Relaxed point defects in PdHf5Mg6Br36 (P321)

Each is one defect in a periodic cell, named by the atoms that it adds and removes. Nearby atoms may have rearranged, and its site needn't be the most stable one. Unless it was free, the lattice is the bulk crystal's, which may come from another functional.

Li in place of one Mg atom (Br36Hf5LiMg5Pd, charge +1), relaxed in r2SCAN+rVV10:
48
Lattice="-5.724 -9.9142 0 -11.4479 0 0 0 0 -12.3973" pbc="T T T"
Mg -7.37 -6.672 -12.394
Hf -5.678 -3.244 -12.333
Mg -1.964 -2.985 -12.182
Hf -11.176 -6.794 -12.018
Br -15.112 -8.806 -11.455
Br -11.199 -2.002 -11.238
Br -7.156 -8.874 -10.993
Br -5.505 -5.485 -10.972
Br -9.307 -5.622 -10.814
Br -12.824 -5.143 -10.79
Br -7.487 -2.373 -10.768
Br -11.539 -8.792 -10.662
Br -3.874 -2.149 -10.748
Br -13.582 -7.712 -7.808
Br -3.84 -4.425 -7.782
Br -9.541 -7.738 -7.673
Br -5.819 -7.561 -7.742
Br -11.426 -4.232 -7.703
Br -9.515 -1.142 -7.684
Br -2.074 -1.034 -7.719
Br -7.759 -4.36 -7.593
Br -5.765 -0.988 -7.633
Hf -3.922 -6.565 -6.302
Mg -1.997 -3.229 -6.28
Hf -9.608 -9.867 -6.165
Mg -13.417 -9.843 -6.183
Mg -7.714 -6.564 -6.141
Hf -9.609 -3.243 -6.139
Br -13.539 -5.426 -4.861
Br -11.484 -8.849 -4.653
Br -7.808 -8.745 -4.664
Br -15.237 -8.631 -4.731
Br -5.722 -5.588 -4.673
Br -11.535 -2.29 -4.691
Br -3.792 -2.075 -4.664
Br -9.537 -5.367 -4.605
Br -7.85 -2.083 -4.579
Br -12.099 -5.796 -1.917
Br -9.697 -0.995 -1.862
Br -5.776 -7.86 -1.712
Br -7.386 -4.501 -1.488
Br -5.798 -1.179 -1.46
Br -1.703 -1.059 -1.507
Br -3.658 -4.063 -1.442
Br -9.478 -7.819 -1.253
Br -13.728 -7.447 -0.806
Pd -17.04 -9.887 -0.291
Li -7.869 -0.726 -0.176

Li in place of one Mg atom (Br36Hf5LiMg5Pd, atomic moments summing to 0.8 μB), relaxed in r2SCAN+rVV10:
48
Lattice="-5.724 -9.9142 0 -11.4479 0 0 0 0 -12.3973" pbc="T T T"
Hf -5.676 -3.296 -12.379
Mg -13.272 -3.24 -12.388
Br -7.432 -8.872 -10.965
Br -15.351 -8.925 -10.949
Br -11.543 -8.735 -10.894
Br -9.485 -5.688 -10.883
Br -13.14 -5.407 -10.872
Br -5.731 -5.418 -10.891
Br -3.817 -2.271 -10.89
Br -7.513 -2.208 -10.889
Br -11.427 -2.019 -10.945
Br -13.552 -7.719 -7.92
Br -5.811 -7.497 -7.865
Br -3.792 -4.404 -7.777
Br -9.499 -7.775 -7.712
Br -11.379 -4.16 -7.68
Br -2.025 -1.1 -7.677
Br -5.68 -1.011 -7.731
Br -7.789 -4.294 -7.578
Br -9.687 -1.006 -7.349
Hf -3.826 -6.599 -6.454
Li -13.15 -9.895 -6.199
Mg -7.671 -6.623 -6.184
Mg -1.951 -3.279 -6.202
Hf -3.903 -0.001 -6.199
Hf -9.553 -3.314 -5.942
Br -15.383 -8.903 -5.038
Br -13.498 -5.625 -4.83
Br -11.393 -8.899 -4.658
Br -7.748 -8.809 -4.723
Br -5.639 -5.738 -4.718
Br -3.78 -2.135 -4.675
Br -9.521 -5.51 -4.616
Br -11.532 -2.425 -4.515
Br -7.825 -2.183 -4.498
Br -5.701 -7.885 -1.456
Br -13.231 -7.707 -1.509
Br -9.54 -7.635 -1.512
Br -11.442 -4.488 -1.498
Br -7.415 -4.506 -1.526
Br -3.761 -4.23 -1.512
Br -5.822 -1.181 -1.506
Br -9.63 -0.973 -1.459
Br -1.716 -1.037 -1.427
Pd -17.126 -9.909 -0.002
Mg -13.381 -9.913 -0.001
Mg -7.548 -6.67 -0.009
Hf -11.397 -6.615 -0.017

Li in place of one Mg atom (Br108Hf15LiMg17Pd3, charge -1), relaxed in r2SCAN+rVV10:
144
Lattice="11.4479 0 -12.3973 -5.724 9.9142 -12.3973 5.724 9.9142 12.3973" pbc="T T T"
Br 7.708 8.734 -20.111
Br 3.704 8.783 -20.108
Br 5.75 12.224 -20.109
Hf 7.629 6.618 -18.603
Hf 1.912 9.913 -18.591
Hf 7.627 13.21 -18.603
Br 5.751 7.601 -17.086
Br 3.711 11.041 -17.087
Br 7.71 11.093 -17.089
Br 5.667 5.436 -13.909
Br 9.683 5.418 -13.894
Br -0.131 8.711 -13.931
Br 9.626 12.115 -13.914
Br 1.86 12.191 -13.925
Br 7.624 15.588 -13.911
Br 3.966 8.878 -13.84
Br 7.492 8.927 -13.841
Br 5.68 11.955 -13.83
Mg 9.579 3.222 -12.381
Hf 11.45 6.602 -12.367
Hf -0.06 6.7 -12.371
Mg 3.8 6.667 -12.399
Li -2.004 9.913 -12.394
Pd 5.71 9.915 -12.398
Mg 9.464 9.916 -12.397
Hf -0.061 13.13 -12.428
Mg 3.8 13.163 -12.398
Hf 5.717 16.512 -12.375
Mg 9.578 16.609 -12.413
Br 5.678 7.876 -10.965
Br -3.986 10.9 -10.968
Br 7.49 10.905 -10.954
Br 3.966 10.953 -10.956
Br 11.411 17.795 -10.961
Br 9.665 1.049 -10.942
Br 7.624 4.243 -10.884
Br 3.967 4.492 -10.872
Br 11.396 4.49 -10.868
Br 1.859 7.64 -10.875
Br 9.627 7.716 -10.88
Br -0.131 11.117 -10.866
Br 11.284 11.11 -10.884
Br 1.895 14.157 -10.916
Br 5.666 14.393 -10.886
Br 9.684 14.413 -10.9
Br 7.576 17.542 -10.882
Br -1.828 7.675 -10.849
Br 7.72 2.108 -7.732
Br 3.685 2.172 -7.735
Br 1.967 5.432 -7.7
Br 13.415 5.434 -7.696
Br -2.008 5.492 -7.7
Br 9.441 5.492 -7.696
Br 5.764 5.634 -7.739
Br 7.709 8.733 -7.709
Br 3.708 8.783 -7.709
Br 0.033 8.902 -7.703
Br 11.484 8.906 -7.698
Br 1.999 12.021 -7.746
Br 13.445 12.023 -7.736
Br -2.041 12.086 -7.743
Br 9.407 12.089 -7.737
Br 5.754 12.225 -7.711
Br 7.693 15.347 -7.702
Br 3.717 15.407 -7.695
Br 0.038 15.548 -7.741
Br 11.483 15.546 -7.735
Br 5.759 18.816 -7.696
Hf 1.906 3.302 -6.194
Mg 9.54 3.303 -6.197
Mg 3.809 6.604 -6.201
Hf 7.626 6.613 -6.196
Mg -1.907 9.914 -6.206
Hf 1.91 9.918 -6.208
Mg 9.542 9.914 -6.202
Hf 13.363 9.916 -6.196
Mg 3.811 13.22 -6.203
Hf 7.625 13.219 -6.198
Hf 1.903 16.532 -6.196
Mg 9.537 16.527 -6.199
Br 5.76 1.008 -4.694
Br 0.037 4.284 -4.657
Br 11.485 4.276 -4.66
Br 3.721 4.426 -4.697
Br 7.692 4.482 -4.7
Br 5.75 7.601 -4.689
Br -2.038 7.741 -4.662
Br 9.411 7.742 -4.661
Br 1.999 7.812 -4.662
Br 13.444 7.806 -4.665
Br 0.033 10.927 -4.704
Br 11.479 10.924 -4.698
Br 3.707 11.046 -4.692
Br 7.713 11.096 -4.692
Br 5.76 14.196 -4.661
Br -2.008 14.333 -4.701
Br 9.443 14.336 -4.703
Br 1.968 14.395 -4.702
Br 13.416 14.4 -4.7
Br 3.683 17.654 -4.655
Br 7.725 17.721 -4.658
Br 3.897 2.241 -1.553
Br 5.693 5.43 -1.484
Br 9.69 5.425 -1.526
Br 1.895 5.677 -1.517
Br -0.165 8.719 -1.513
Br 11.295 8.722 -1.511
Br 15.385 8.869 -1.455
Br 5.689 11.941 -1.456
Br 9.625 12.122 -1.514
Br 1.865 12.2 -1.514
Br 13.301 12.205 -1.516
Br -0.052 15.34 -1.529
Br 3.959 15.338 -1.52
Br 7.62 15.586 -1.484
Br -0.037 2.036 -1.438
Br 3.97 8.868 -1.438
Br 7.498 8.922 -1.44
Br 1.736 18.846 -1.436
Mg 3.875 6.639 -0.006
Pd 5.717 9.915 -0.001
Mg 9.466 9.916 0.001
Pd 17.154 9.915 -0.001
Hf 0.002 13.227 -0.031
Mg 3.875 13.192 0.004
Hf 11.441 13.231 -0.023
Br 7.497 10.911 1.438
Br 3.97 10.964 1.436
Br 3.959 4.493 1.517
Br 1.865 7.632 1.513
Br 9.624 7.708 1.513
Br 5.687 7.89 1.455
Br 11.297 11.107 1.51
Br 1.896 14.153 1.515
Br 5.692 14.401 1.482
Br 7.713 8.736 4.688
Br 3.706 8.785 4.69
Br 5.75 12.23 4.691
Mg 3.82 6.603 6.198
Mg 9.542 9.913 6.207
Mg 3.816 13.225 6.201
Br 5.749 7.603 7.71
Br 3.706 11.045 7.712
Br 7.71 11.099 7.711
